Crystal record: SnLaCuAsP (Cm)

SnLaCuAsP was derived from MgLaCuP2 (P3m1; itself a constructed crystal) by replacing 50% of the P by As in an ordered pattern, then replacing Mg by Sn.

Method
The geometry is from PBEsol (GPAW, 550 eV cutoff) under symmetry constraints. Values from the machine-learned potential PET-OMAD-S follow a separate relaxation.

Computing times, on virtual CPUs of a shared Intel Xeon server
Method | k-points | One run
PBEsol (GPAW) | 4×4×4 | 17 min on 8 CPUs
PET-OMAD-S | n/a | under 1 s on 1 CPU
One run is the wall time to compute the 15-atom cell from scratch, at fixed geometry with those k-points, plus any analysis of its bands, orbitals and charges, which differs between methods.

A machine-learned potential finds that this structure, once disturbed, distorts and gains at least 54 meV per atom. The formation energy's elemental references include orthorhombic P.

Properties
Property | Method and value
Formation energy (eV/atom) | PBEsol gives −0.488, PET-OMAD-S gives −0.503
Volume per atom (Å³) | PBEsol gives 22.67, PET-OMAD-S gives 22.71

It has no band gap in PBEsol.

Stability
At 0 K, PET-OMAD-S finds it unstable, with imaginary vibration at the zone centre (down to 43i cm⁻¹).

Structure
data_SnLaCuAsP
_symmetry_space_group_name_H-M 'Cm'
_symmetry_Int_Tables_number 8
_cell_length_a 7.62
_cell_length_b 13.922
_cell_length_c 6.411
_cell_angle_alpha 90
_cell_angle_beta 90.58
_cell_angle_gamma 90
loop_
_atom_site_label
_atom_site_fract_x
_atom_site_fract_y
_atom_site_fract_z
Sn1 0.3171 0.3123 0.3631
Sn2 0.3672 0 0.3569
As1 0.3381 0.343 0.7676
P1 0.3445 0 0.7613
As2 0.707 0 0.2997
P2 0.1543 0.1519 0.2939
Cu1 0.6654 0 0.6981
Cu2 0.1475 0.1233 0.6539
La1 0.0157 0 0.0213
La2 0.4931 0.168 0.9992